Relaxed structures from a DFT study of these cases:
- a 2-atom Ru cluster on TiN(111), with a full layer of O in the places of the next N
- a single Ru adatom on TiN(111), with a full layer of O in the places of the next N
- a 3-atom Ru cluster on TiN(111), with a full layer of O in the places of the next N
- a 4-atom Ru cluster on TiN(111), with a full layer of O in the places of the next N
- a 5-atom Ru cluster on TiN(111), with a full layer of O in the places of the next N
- a 6-atom Ru cluster on TiN(111), with a full layer of O in the places of the next N

They can include metastable forms and reference structures, such as a clean host or a free molecule. Learned potentials proposed many of the starting structures, and made any amorphous part.

A slab (N36O24Ru5Ti48, net moment 7.1 μB), relaxed in r2SCAN+rVV10 with the first 48 atoms held:
113
Lattice="10.3475 0 0 -5.1737 8.9612 0 0 0 27.7" pbc="T T F"
O 1.725 0 2
O 6.898 0 2
O -0.862 1.494 2
O 4.311 1.494 2
O 1.725 2.987 2
O 6.898 2.987 2
O -0.862 4.481 2
O 4.311 4.481 2
O -3.449 5.974 2
O 1.725 5.974 2
O -0.862 7.468 2
O 4.311 7.468 2
Ti 3.449 0 2.95
Ti 8.623 0 2.95
Ti 0.862 1.494 2.95
Ti 6.036 1.494 2.95
Ti -1.725 2.987 2.95
Ti 3.449 2.987 2.95
Ti 0.862 4.481 2.95
Ti 6.036 4.481 2.95
Ti -1.725 5.974 2.95
Ti 3.449 5.974 2.95
Ti -4.312 7.468 2.95
Ti 0.862 7.468 2.95
N 0 0 4.17
N 5.174 0 4.17
N 2.587 1.494 4.17
N 7.761 1.494 4.17
N 0 2.987 4.17
N 5.174 2.987 4.17
N -2.587 4.481 4.17
N 2.587 4.481 4.17
N 0 5.974 4.17
N 5.174 5.974 4.17
N -2.587 7.468 4.17
N 2.587 7.468 4.17
Ti 1.725 0 5.389
Ti 6.898 0 5.389
Ti -0.862 1.494 5.389
Ti 4.311 1.494 5.389
Ti 1.725 2.987 5.389
Ti 6.898 2.987 5.389
Ti -0.862 4.481 5.389
Ti 4.311 4.481 5.389
Ti -3.449 5.974 5.389
Ti 1.725 5.974 5.389
Ti -0.862 7.468 5.389
Ti 4.311 7.468 5.389
N 8.631 0.013 6.617
N 0.863 1.49 6.616
N 6.034 1.492 6.617
N 3.45 2.978 6.606
N 8.619 2.986 6.616
N 0.863 4.482 6.607
N 6.037 4.474 6.62
N -1.733 5.97 6.606
N 3.465 5.983 6.592
N 0.862 7.486 6.592
N 6.036 7.465 6.617
N -1.731 8.959 6.62
Ti 0.015 0.003 7.841
Ti 2.586 1.499 7.849
Ti 7.756 1.508 7.841
Ti -0.006 2.977 7.824
Ti 5.154 2.968 7.835
Ti -2.582 4.482 7.849
Ti 2.622 4.491 7.773
Ti -0.009 6.011 7.773
Ti 5.174 5.97 7.849
Ti -2.594 7.441 7.835
Ti 2.579 7.454 7.798
Ti -0.004 8.959 7.849
N 1.751 2.973 9.019
N -0.888 4.497 9.019
N 1.76 6.037 8.988
N 4.315 7.444 9.046
N 1.702 8.952 9.046
N 1.699 0.011 9.106
N -0.861 1.496 9.099
N 4.302 1.492 9.078
N 6.921 2.97 9.106
N 4.309 4.477 9.063
N 6.901 5.965 9.078
N -0.864 7.464 9.063
Ti 0.92 4.58 10.028
Ti 3.406 8.887 10.191
Ti 3.426 0.005 10.283
Ti 5.974 1.497 10.31
Ti 3.453 3.021 10.269
Ti 6.052 4.463 10.283
Ti -1.697 5.995 10.268
Ti 3.476 5.973 10.326
Ti -4.278 7.416 10.31
Ti 0.848 7.49 10.326
Ti 0.771 1.461 10.463
Ti 8.641 2.892 10.464
O 0.126 3.205 11.014
O 2.559 7.419 11.241
O 7.684 1.366 11.322
O 5.162 2.973 11.262
O 2.525 4.5 11.285
O 0.047 5.93 11.285
O 5.155 5.949 11.255
O -2.593 7.451 11.262
O 5.101 8.83 11.322
O -0.013 8.933 11.255
O 2.59 1.499 11.371
O -2.584 4.486 11.371
Ru 9.392 1.333 12.722
Ru 0.721 4.236 12.889
Ru 1.36 1.934 13.042
Ru -1.592 3.638 13.042
Ru -0.184 2.668 14.756

A slab (N36O24Ru5Ti48, net moment 0.4 μB), relaxed in r2SCAN+rVV10 with the first 48 atoms held:
113
Lattice="10.3475 0 0 -5.1737 8.9612 0 0 0 27.7" pbc="T T F"
O 1.725 0 2
O 6.898 0 2
O -0.862 1.494 2
O 4.311 1.494 2
O 1.725 2.987 2
O 6.898 2.987 2
O -0.862 4.481 2
O 4.311 4.481 2
O -3.449 5.974 2
O 1.725 5.974 2
O -0.862 7.468 2
O 4.311 7.468 2
Ti 3.449 0 2.95
Ti 8.623 0 2.95
Ti 0.862 1.494 2.95
Ti 6.036 1.494 2.95
Ti -1.725 2.987 2.95
Ti 3.449 2.987 2.95
Ti 0.862 4.481 2.95
Ti 6.036 4.481 2.95
Ti -1.725 5.974 2.95
Ti 3.449 5.974 2.95
Ti -4.312 7.468 2.95
Ti 0.862 7.468 2.95
N 0 0 4.17
N 5.174 0 4.17
N 2.587 1.494 4.17
N 7.761 1.494 4.17
N 0 2.987 4.17
N 5.174 2.987 4.17
N -2.587 4.481 4.17
N 2.587 4.481 4.17
N 0 5.974 4.17
N 5.174 5.974 4.17
N -2.587 7.468 4.17
N 2.587 7.468 4.17
Ti 1.725 0 5.389
Ti 6.898 0 5.389
Ti -0.862 1.494 5.389
Ti 4.311 1.494 5.389
Ti 1.725 2.987 5.389
Ti 6.898 2.987 5.389
Ti -0.862 4.481 5.389
Ti 4.311 4.481 5.389
Ti -3.449 5.974 5.389
Ti 1.725 5.974 5.389
Ti -0.862 7.468 5.389
Ti 4.311 7.468 5.389
N 0.864 1.492 6.606
N 6.03 1.496 6.607
N 3.445 2.991 6.613
N 8.618 2.989 6.606
N 0.863 4.484 6.614
N 6.036 4.483 6.615
N -1.724 5.972 6.608
N 3.451 5.975 6.616
N -4.308 7.46 6.613
N 0.863 7.47 6.611
N -1.728 8.96 6.607
N 3.448 8.958 6.611
Ti 5.167 0.006 7.821
Ti 2.587 1.488 7.825
Ti 7.748 1.494 7.809
Ti -0.006 2.979 7.815
Ti 5.168 2.987 7.827
Ti -2.582 4.486 7.837
Ti 2.587 4.493 7.839
Ti 0.002 5.982 7.825
Ti 5.165 5.973 7.847
Ti -2.576 7.46 7.838
Ti 2.58 7.456 7.845
Ti 5.177 8.954 7.81
N 6.891 0.016 9.037
N -0.849 1.519 9.041
N 1.724 2.97 9.046
N 1.721 0.004 9.06
N 4.315 1.482 9.057
N 6.905 2.987 9.062
N -0.876 4.477 9.053
N 4.311 4.488 9.083
N 1.742 5.97 9.075
N 6.894 5.971 9.069
N -0.878 7.466 9.056
N 4.317 7.455 9.07
Ti 8.674 0.06 10.199
Ti 0.836 4.458 10.206
Ti 0.828 7.471 10.19
Ti 3.434 0 10.283
Ti 0.879 1.496 10.324
Ti 6.048 1.509 10.275
Ti 3.483 2.95 10.254
Ti 8.619 2.987 10.329
Ti 6.043 4.462 10.288
Ti -1.759 5.976 10.291
Ti 3.471 5.963 10.341
Ti -4.289 7.484 10.277
O -0.005 0.007 11.243
O 7.765 1.488 11.244
O -0.001 2.973 11.246
O 2.571 7.598 11.194
O 2.58 1.493 11.256
O 5.166 2.979 11.256
O 2.538 4.372 11.287
O -2.571 4.47 11.251
O -0.013 5.941 11.33
O -2.57 7.467 11.255
O 5.158 0.022 11.366
O 5.261 5.965 11.386
Ru 4.096 6.073 13.107
Ru 2.628 7.791 13.124
Ru 0.796 6.227 13.152
Ru 2.381 4.59 13.315
Ru 0.294 8.502 13.379

A slab (N36O24Ru5Ti48, net moment 6 μB), relaxed in r2SCAN+rVV10 with the first 48 atoms held:
113
Lattice="10.3475 0 0 -5.1737 8.9612 0 0 0 27.7" pbc="T T F"
O 1.725 0 2
O 6.898 0 2
O -0.862 1.494 2
O 4.311 1.494 2
O 1.725 2.987 2
O 6.898 2.987 2
O -0.862 4.481 2
O 4.311 4.481 2
O -3.449 5.974 2
O 1.725 5.974 2
O -0.862 7.468 2
O 4.311 7.468 2
Ti 3.449 0 2.95
Ti 8.623 0 2.95
Ti 0.862 1.494 2.95
Ti 6.036 1.494 2.95
Ti -1.725 2.987 2.95
Ti 3.449 2.987 2.95
Ti 0.862 4.481 2.95
Ti 6.036 4.481 2.95
Ti -1.725 5.974 2.95
Ti 3.449 5.974 2.95
Ti -4.312 7.468 2.95
Ti 0.862 7.468 2.95
N 0 0 4.17
N 5.174 0 4.17
N 2.587 1.494 4.17
N 7.761 1.494 4.17
N 0 2.987 4.17
N 5.174 2.987 4.17
N -2.587 4.481 4.17
N 2.587 4.481 4.17
N 0 5.974 4.17
N 5.174 5.974 4.17
N -2.587 7.468 4.17
N 2.587 7.468 4.17
Ti 1.725 0 5.389
Ti 6.898 0 5.389
Ti -0.862 1.494 5.389
Ti 4.311 1.494 5.389
Ti 1.725 2.987 5.389
Ti 6.898 2.987 5.389
Ti -0.862 4.481 5.389
Ti 4.311 4.481 5.389
Ti -3.449 5.974 5.389
Ti 1.725 5.974 5.389
Ti -0.862 7.468 5.389
Ti 4.311 7.468 5.389
N 8.626 0.002 6.607
N 0.864 1.495 6.611
N 6.035 1.492 6.61
N -1.725 2.99 6.609
N 3.449 2.986 6.611
N 0.862 4.484 6.607
N 6.034 4.476 6.61
N -1.731 5.973 6.613
N 3.452 5.975 6.609
N 0.863 7.47 6.611
N 6.038 7.462 6.613
N -1.727 8.958 6.61
Ti 5.161 0.004 7.832
Ti 2.596 1.484 7.833
Ti 7.763 1.494 7.824
Ti 0 2.994 7.816
Ti 5.17 2.981 7.829
Ti 2.586 4.483 7.824
Ti 7.749 4.479 7.838
Ti -0.008 5.978 7.816
Ti 5.178 5.964 7.838
Ti -2.584 7.473 7.837
Ti 2.593 7.471 7.816
Ti -5.167 8.957 7.816
N 1.713 2.997 9.043
N 1.738 8.956 9.043
N 4.308 1.487 9.065
N 9.468 1.494 9.052
N 6.906 2.999 9.06
N -0.861 4.474 9.065
N 4.318 4.493 9.061
N -3.448 5.976 9.071
N 1.733 5.959 9.052
N -0.87 7.464 9.064
N 4.305 7.466 9.065
N -3.449 8.953 9.064
Ti 0.814 1.49 10.226
Ti 6.065 1.51 10.214
Ti 3.448 3.021 10.214
Ti 0.883 7.424 10.226
Ti 8.615 2.987 10.32
Ti 0.856 4.478 10.317
Ti 6.038 4.484 10.3
Ti -1.722 5.95 10.275
Ti 3.453 5.968 10.32
Ti 6.014 7.459 10.275
Ti -1.729 8.954 10.263
Ti 3.45 8.954 10.316
O 0.003 0.009 11.249
O 2.524 1.558 11.248
O 0.005 2.989 11.25
O 0.006 5.982 11.249
O 2.586 7.473 11.25
O 0.087 8.939 11.248
O 7.766 1.483 11.252
O 2.575 4.481 11.252
O 7.759 4.467 11.257
O 5.163 5.966 11.257
O 5.168 2.977 11.359
O -2.617 7.416 11.376
Ru -2.138 8.245 13.195
Ru 2.429 1.475 13.271
Ru 4.708 2.183 13.291
Ru 0.063 8.816 13.271
Ru 4.008 0.967 15.156

A slab (N36O24Ru5Ti48, net moment 0.9 μB), relaxed in RPBE with the first 48 atoms held:
113
Lattice="10.3475 0 0 -5.1737 8.9612 0 0 0 27.7" pbc="T T F"
O 1.725 0 2
O 6.898 0 2
O -0.862 1.494 2
O 4.311 1.494 2
O 1.725 2.987 2
O 6.898 2.987 2
O -0.862 4.481 2
O 4.311 4.481 2
O -3.449 5.974 2
O 1.725 5.974 2
O -0.862 7.468 2
O 4.311 7.468 2
Ti 3.449 0 2.95
Ti 8.623 0 2.95
Ti 0.862 1.494 2.95
Ti 6.036 1.494 2.95
Ti -1.725 2.987 2.95
Ti 3.449 2.987 2.95
Ti 0.862 4.481 2.95
Ti 6.036 4.481 2.95
Ti -1.725 5.974 2.95
Ti 3.449 5.974 2.95
Ti -4.312 7.468 2.95
Ti 0.862 7.468 2.95
N 0 0 4.17
N 5.174 0 4.17
N 2.587 1.494 4.17
N 7.761 1.494 4.17
N 0 2.987 4.17
N 5.174 2.987 4.17
N -2.587 4.481 4.17
N 2.587 4.481 4.17
N 0 5.974 4.17
N 5.174 5.974 4.17
N -2.587 7.468 4.17
N 2.587 7.468 4.17
Ti 1.725 0 5.389
Ti 6.898 0 5.389
Ti -0.862 1.494 5.389
Ti 4.311 1.494 5.389
Ti 1.725 2.987 5.389
Ti 6.898 2.987 5.389
Ti -0.862 4.481 5.389
Ti 4.311 4.481 5.389
Ti -3.449 5.974 5.389
Ti 1.725 5.974 5.389
Ti -0.862 7.468 5.389
Ti 4.311 7.468 5.389
N 0.864 1.491 6.642
N 6.029 1.496 6.642
N 3.446 2.988 6.644
N 8.619 2.99 6.643
N 0.864 4.484 6.646
N 6.036 4.481 6.648
N -1.721 5.972 6.645
N 3.452 5.974 6.644
N -4.307 7.46 6.645
N 0.862 7.47 6.643
N -1.726 8.958 6.644
N 3.448 8.959 6.641
Ti 5.17 0.001 7.881
Ti 2.592 1.488 7.883
Ti 7.75 1.491 7.867
Ti -0.004 2.982 7.872
Ti 5.165 2.991 7.896
Ti -2.587 4.489 7.894
Ti 2.591 4.488 7.887
Ti 0.007 5.981 7.887
Ti 5.167 5.971 7.893
Ti -2.58 7.458 7.897
Ti 2.581 7.457 7.892
Ti 5.175 8.95 7.866
N 1.723 -0.001 9.139
N 6.892 0.016 9.116
N -0.851 1.517 9.114
N 4.313 1.482 9.137
N 1.723 2.971 9.121
N 6.902 2.991 9.142
N -0.875 4.476 9.131
N 4.316 4.477 9.145
N 1.729 5.97 9.135
N 6.897 5.971 9.15
N -0.875 7.466 9.138
N 4.324 7.463 9.128
Ti 8.659 0.051 10.284
Ti 0.849 4.463 10.311
Ti 3.465 5.96 10.33
Ti 0.843 7.48 10.29
Ti 0.872 1.49 10.417
Ti 6.039 1.508 10.38
Ti 3.473 2.955 10.353
Ti 8.614 2.989 10.424
Ti 6.034 4.471 10.392
Ti -1.746 5.976 10.392
Ti -4.299 7.473 10.381
Ti -1.734 8.96 10.386
O 2.601 7.565 11.34
O 10.342 0.008 11.366
O 2.573 1.491 11.383
O 7.767 1.494 11.367
O -0.002 2.973 11.368
O 5.164 2.979 11.385
O 2.553 4.4 11.442
O -2.577 4.473 11.384
O -2.581 7.463 11.384
O 5.172 0.007 11.527
O 0.007 5.944 11.481
O 5.181 5.979 11.551
Ru 0.812 6.183 13.346
Ru 2.663 7.792 13.304
Ru 4.154 6.083 13.407
Ru 2.451 4.579 13.489
Ru 0.351 8.476 13.579

A slab (N36O24Ru5Ti48, net moment 1.1 μB), relaxed in PBEsol with the first 48 atoms held:
113
Lattice="10.3475 0 0 -5.1737 8.9612 0 0 0 27.7" pbc="T T F"
O 1.725 0 2
O 6.898 0 2
O -0.862 1.494 2
O 4.311 1.494 2
O 1.725 2.987 2
O 6.898 2.987 2
O -0.862 4.481 2
O 4.311 4.481 2
O -3.449 5.974 2
O 1.725 5.974 2
O -0.862 7.468 2
O 4.311 7.468 2
Ti 3.449 0 2.95
Ti 8.623 0 2.95
Ti 0.862 1.494 2.95
Ti 6.036 1.494 2.95
Ti -1.725 2.987 2.95
Ti 3.449 2.987 2.95
Ti 0.862 4.481 2.95
Ti 6.036 4.481 2.95
Ti -1.725 5.974 2.95
Ti 3.449 5.974 2.95
Ti -4.312 7.468 2.95
Ti 0.862 7.468 2.95
N 0 0 4.17
N 5.174 0 4.17
N 2.587 1.494 4.17
N 7.761 1.494 4.17
N 0 2.987 4.17
N 5.174 2.987 4.17
N -2.587 4.481 4.17
N 2.587 4.481 4.17
N 0 5.974 4.17
N 5.174 5.974 4.17
N -2.587 7.468 4.17
N 2.587 7.468 4.17
Ti 1.725 0 5.389
Ti 6.898 0 5.389
Ti -0.862 1.494 5.389
Ti 4.311 1.494 5.389
Ti 1.725 2.987 5.389
Ti 6.898 2.987 5.389
Ti -0.862 4.481 5.389
Ti 4.311 4.481 5.389
Ti -3.449 5.974 5.389
Ti 1.725 5.974 5.389
Ti -0.862 7.468 5.389
Ti 4.311 7.468 5.389
N 0.864 1.491 6.591
N 6.029 1.493 6.596
N 3.446 2.988 6.593
N 8.618 2.99 6.593
N 0.865 4.487 6.6
N 6.035 4.483 6.597
N -1.719 5.974 6.598
N 3.449 5.977 6.603
N -4.308 7.46 6.597
N 0.864 7.468 6.603
N -1.723 8.958 6.596
N 3.444 8.956 6.598
Ti 2.59 1.489 7.799
Ti 7.754 1.492 7.782
Ti -0.004 2.982 7.785
Ti 5.164 2.994 7.808
Ti -2.589 4.487 7.809
Ti 2.591 4.487 7.808
Ti 0.008 5.982 7.817
Ti 5.165 5.972 7.815
Ti -2.583 7.458 7.809
Ti 2.58 7.457 7.827
Ti -0.001 8.955 7.815
Ti 5.175 8.952 7.785
N 1.718 0.002 9.017
N 6.886 0.003 9.03
N -0.851 1.518 9.001
N 4.315 1.482 9.012
N 1.722 2.967 9.001
N 6.908 2.993 9.018
N -0.881 4.475 9.014
N 4.314 4.481 9.033
N 6.897 5.973 9.031
N -0.862 7.464 9.046
N 4.322 7.461 9.025
N 1.729 5.99 9.061
Ti 8.662 0.066 10.168
Ti 6.049 1.528 10.213
Ti 3.485 2.939 10.201
Ti 0.835 4.446 10.157
Ti 6.041 4.466 10.238
Ti 3.478 5.949 10.234
Ti -4.295 7.486 10.227
Ti -1.75 8.958 10.226
Ti 0.873 1.494 10.266
Ti -1.73 2.998 10.278
Ti -1.755 5.983 10.252
Ti 0.83 7.488 10.272
O 0.002 0.01 11.192
O 2.568 1.499 11.202
O 7.769 1.503 11.191
O -0.004 2.968 11.196
O 5.163 2.992 11.205
O 2.537 4.362 11.235
O 7.766 4.468 11.204
O -2.583 7.466 11.209
O 2.649 7.565 11.173
O 5.11 0.113 11.322
O -0.041 5.872 11.301
O 5.244 5.982 11.36
Ru 4.147 5.981 13.061
Ru 0.845 6.059 13.111
Ru 2.737 7.686 13.125
Ru 0.511 8.318 13.058
Ru 2.436 4.489 13.195

A slab (N36O24Ru5Ti48, net moment 1.9 μB), relaxed in RPBE with the first 48 atoms held:
113
Lattice="10.3475 0 0 -5.1737 8.9612 0 0 0 27.7" pbc="T T F"
O 1.725 0 2
O 6.898 0 2
O -0.862 1.494 2
O 4.311 1.494 2
O 1.725 2.987 2
O 6.898 2.987 2
O -0.862 4.481 2
O 4.311 4.481 2
O -3.449 5.974 2
O 1.725 5.974 2
O -0.862 7.468 2
O 4.311 7.468 2
Ti 3.449 0 2.95
Ti 8.623 0 2.95
Ti 0.862 1.494 2.95
Ti 6.036 1.494 2.95
Ti -1.725 2.987 2.95
Ti 3.449 2.987 2.95
Ti 0.862 4.481 2.95
Ti 6.036 4.481 2.95
Ti -1.725 5.974 2.95
Ti 3.449 5.974 2.95
Ti -4.312 7.468 2.95
Ti 0.862 7.468 2.95
N 0 0 4.17
N 5.174 0 4.17
N 2.587 1.494 4.17
N 7.761 1.494 4.17
N 0 2.987 4.17
N 5.174 2.987 4.17
N -2.587 4.481 4.17
N 2.587 4.481 4.17
N 0 5.974 4.17
N 5.174 5.974 4.17
N -2.587 7.468 4.17
N 2.587 7.468 4.17
Ti 1.725 0 5.389
Ti 6.898 0 5.389
Ti -0.862 1.494 5.389
Ti 4.311 1.494 5.389
Ti 1.725 2.987 5.389
Ti 6.898 2.987 5.389
Ti -0.862 4.481 5.389
Ti 4.311 4.481 5.389
Ti -3.449 5.974 5.389
Ti 1.725 5.974 5.389
Ti -0.862 7.468 5.389
Ti 4.311 7.468 5.389
N 8.627 0.003 6.641
N 0.865 1.497 6.642
N 6.034 1.494 6.642
N -1.726 2.993 6.643
N 3.45 2.986 6.643
N 0.863 4.486 6.641
N 6.034 4.476 6.645
N -1.731 5.974 6.646
N 3.454 5.976 6.643
N -4.308 7.462 6.646
N 0.863 7.472 6.642
N -1.726 8.959 6.641
Ti 5.164 0.008 7.888
Ti 2.599 1.489 7.888
Ti 7.764 1.497 7.877
Ti -0.001 2.993 7.865
Ti 5.171 2.982 7.889
Ti 2.588 4.485 7.877
Ti 7.751 4.486 7.897
Ti -0.008 5.984 7.874
Ti 5.183 5.968 7.897
Ti -2.583 7.475 7.89
Ti 2.592 7.47 7.865
Ti -5.162 8.96 7.874
N 4.31 1.492 9.137
N 9.469 1.497 9.124
N 1.715 2.998 9.116
N 6.904 2.997 9.14
N -0.863 4.479 9.14
N 4.317 4.49 9.141
N 1.736 5.962 9.124
N -0.866 7.462 9.134
N 4.31 7.466 9.14
N -3.453 8.955 9.134
N 1.738 8.958 9.117
N -3.448 5.976 9.153
Ti 0.819 1.49 10.32
Ti 6.054 1.5 10.317
Ti 3.446 3.006 10.317
Ti 0.881 7.429 10.32
Ti -1.728 8.954 10.323
Ti 8.611 2.99 10.414
Ti 0.855 4.479 10.404
Ti 6.037 4.483 10.399
Ti -1.724 5.964 10.378
Ti 3.458 5.965 10.414
Ti 6.028 7.463 10.378
Ti 3.451 8.954 10.404
O -0.001 0.012 11.37
O 2.508 1.546 11.385
O 7.769 1.484 11.376
O 0 2.994 11.372
O -2.583 4.474 11.388
O 2.574 4.483 11.376
O 0.011 5.979 11.37
O 5.166 5.974 11.388
O 2.593 7.471 11.373
O 0.085 8.919 11.385
O 5.169 2.979 11.524
O -2.585 7.471 11.54
Ru 2.525 1.562 13.481
Ru 4.713 2.184 13.461
Ru -2.106 8.296 13.457
Ru 0.099 8.937 13.484
Ru 3.879 0.711 15.466

A slab (N36O24Ru5Ti48, net moment 1.5 μB), relaxed in PBEsol with the first 48 atoms held:
113
Lattice="10.3475 0 0 -5.1737 8.9612 0 0 0 27.7" pbc="T T F"
O 1.725 0 2
O 6.898 0 2
O -0.862 1.494 2
O 4.311 1.494 2
O 1.725 2.987 2
O 6.898 2.987 2
O -0.862 4.481 2
O 4.311 4.481 2
O -3.449 5.974 2
O 1.725 5.974 2
O -0.862 7.468 2
O 4.311 7.468 2
Ti 3.449 0 2.95
Ti 8.623 0 2.95
Ti 0.862 1.494 2.95
Ti 6.036 1.494 2.95
Ti -1.725 2.987 2.95
Ti 3.449 2.987 2.95
Ti 0.862 4.481 2.95
Ti 6.036 4.481 2.95
Ti -1.725 5.974 2.95
Ti 3.449 5.974 2.95
Ti -4.312 7.468 2.95
Ti 0.862 7.468 2.95
N 0 0 4.17
N 5.174 0 4.17
N 2.587 1.494 4.17
N 7.761 1.494 4.17
N 0 2.987 4.17
N 5.174 2.987 4.17
N -2.587 4.481 4.17
N 2.587 4.481 4.17
N 0 5.974 4.17
N 5.174 5.974 4.17
N -2.587 7.468 4.17
N 2.587 7.468 4.17
Ti 1.725 0 5.389
Ti 6.898 0 5.389
Ti -0.862 1.494 5.389
Ti 4.311 1.494 5.389
Ti 1.725 2.987 5.389
Ti 6.898 2.987 5.389
Ti -0.862 4.481 5.389
Ti 4.311 4.481 5.389
Ti -3.449 5.974 5.389
Ti 1.725 5.974 5.389
Ti -0.862 7.468 5.389
Ti 4.311 7.468 5.389
N 8.626 0.003 6.595
N 0.866 1.496 6.596
N 6.033 1.494 6.598
N -1.726 2.993 6.595
N 3.451 2.985 6.598
N 0.863 4.485 6.595
N 6.034 4.477 6.598
N -1.73 5.975 6.599
N 3.454 5.976 6.595
N -4.308 7.463 6.598
N 0.863 7.473 6.596
N -1.725 8.96 6.598
Ti 5.165 0.009 7.817
Ti 2.599 1.49 7.817
Ti 7.765 1.499 7.797
Ti -0.002 2.994 7.788
Ti 5.171 2.983 7.814
Ti 2.589 4.487 7.797
Ti 7.753 4.485 7.815
Ti -0.007 5.982 7.795
Ti 5.181 5.97 7.815
Ti -2.582 7.476 7.814
Ti 2.594 7.469 7.788
Ti -5.163 8.959 7.795
N 4.309 1.489 9.04
N 9.465 1.497 9.014
N 1.716 2.999 9.009
N 6.905 2.998 9.03
N -0.862 4.477 9.028
N 4.317 4.492 9.03
N -3.447 5.978 9.038
N 1.737 5.958 9.014
N -0.867 7.463 9.029
N 4.308 7.466 9.028
N -3.451 8.955 9.029
N 1.739 8.96 9.009
Ti 0.802 1.485 10.191
Ti 6.062 1.505 10.188
Ti 3.446 3.015 10.188
Ti -1.718 5.956 10.233
Ti 0.885 7.411 10.191
Ti 6.017 7.465 10.233
Ti -1.732 8.948 10.214
Ti 8.61 2.99 10.272
Ti 0.858 4.47 10.258
Ti 6.042 4.491 10.256
Ti 3.458 5.965 10.272
Ti 3.442 8.953 10.258
O -0.004 0.009 11.202
O 7.769 1.484 11.21
O 2.492 1.557 11.192
O 0 2.991 11.204
O -2.581 4.474 11.213
O 2.575 4.483 11.21
O 0.01 5.976 11.202
O 5.165 5.976 11.213
O 2.59 7.47 11.203
O 0.102 8.91 11.193
O 5.194 3.022 11.346
O -2.603 7.44 11.361
Ru -2.089 8.332 13.143
Ru 5.258 0.006 13.23
Ru 2.549 1.571 13.23
Ru 4.709 2.184 13.165
Ru 3.878 0.745 15.133

A slab (N36O24Ru6Ti48, net moment 1.3 μB), relaxed in r2SCAN+rVV10 with the first 48 atoms held:
114
Lattice="10.3475 0 0 -5.1737 8.9612 0 0 0 27.7" pbc="T T F"
O 1.725 0 2
O 6.898 0 2
O -0.862 1.494 2
O 4.311 1.494 2
O 1.725 2.987 2
O 6.898 2.987 2
O -0.862 4.481 2
O 4.311 4.481 2
O -3.449 5.974 2
O 1.725 5.974 2
O -0.862 7.468 2
O 4.311 7.468 2
Ti 3.449 0 2.95
Ti 8.623 0 2.95
Ti 0.862 1.494 2.95
Ti 6.036 1.494 2.95
Ti -1.725 2.987 2.95
Ti 3.449 2.987 2.95
Ti 0.862 4.481 2.95
Ti 6.036 4.481 2.95
Ti -1.725 5.974 2.95
Ti 3.449 5.974 2.95
Ti -4.312 7.468 2.95
Ti 0.862 7.468 2.95
N 0 0 4.17
N 5.174 0 4.17
N 2.587 1.494 4.17
N 7.761 1.494 4.17
N 0 2.987 4.17
N 5.174 2.987 4.17
N -2.587 4.481 4.17
N 2.587 4.481 4.17
N 0 5.974 4.17
N 5.174 5.974 4.17
N -2.587 7.468 4.17
N 2.587 7.468 4.17
Ti 1.725 0 5.389
Ti 6.898 0 5.389
Ti -0.862 1.494 5.389
Ti 4.311 1.494 5.389
Ti 1.725 2.987 5.389
Ti 6.898 2.987 5.389
Ti -0.862 4.481 5.389
Ti 4.311 4.481 5.389
Ti -3.449 5.974 5.389
Ti 1.725 5.974 5.389
Ti -0.862 7.468 5.389
Ti 4.311 7.468 5.389
N 3.444 0.001 6.615
N 0.857 1.493 6.611
N 6.037 1.496 6.607
N -1.724 2.988 6.617
N 3.45 2.988 6.61
N 0.862 4.481 6.615
N 6.043 4.482 6.613
N -1.724 5.978 6.618
N 3.455 5.974 6.61
N -4.308 7.472 6.615
N 0.862 7.466 6.615
N 3.451 8.959 6.61
Ti -0.004 0.007 7.848
Ti 5.17 0.007 7.819
Ti 2.572 1.5 7.832
Ti 7.76 1.482 7.832
Ti -0.001 2.992 7.839
Ti 5.173 2.987 7.822
Ti -2.571 4.489 7.844
Ti 2.591 4.489 7.834
Ti 5.186 5.974 7.839
Ti -2.585 7.463 7.842
Ti 2.592 7.459 7.822
Ti -0.001 5.969 7.854
N 6.911 0.025 9.046
N 4.307 4.475 9.047
N -0.853 1.487 9.062
N 4.322 1.487 9.053
N 1.725 2.973 9.056
N 6.89 2.979 9.052
N -0.874 4.492 9.082
N -3.448 5.978 9.08
N 1.736 5.978 9.05
N -0.878 7.469 9.068
N 4.307 7.475 9.061
N -3.45 8.96 9.07
Ti 8.629 2.952 10.233
Ti 0.878 4.456 10.208
Ti 3.471 5.982 10.244
Ti 0.893 7.534 10.192
Ti 3.457 0.028 10.282
Ti 8.64 0.022 10.299
Ti 0.875 1.477 10.307
Ti 6.039 1.505 10.335
Ti 3.465 2.957 10.257
Ti 5.982 4.491 10.263
Ti -1.776 5.978 10.32
Ti 6.011 7.475 10.29
O 5.177 0.005 11.242
O 0.065 6.037 11.193
O 10.336 0.003 11.263
O 2.585 1.507 11.254
O 7.744 1.485 11.263
O 5.172 2.976 11.254
O 2.631 4.443 11.299
O 7.686 4.377 11.3
O 5.176 5.965 11.263
O 0.002 2.975 11.368
O 2.597 7.466 11.358
O -2.645 7.554 11.372
Ru 0.08 6.325 13.123
Ru -2.122 6.613 13.124
Ru -0.024 3.925 13.204
Ru -2.26 4.253 13.295
Ru 2.272 4.483 13.332
Ru 2.279 6.9 13.364
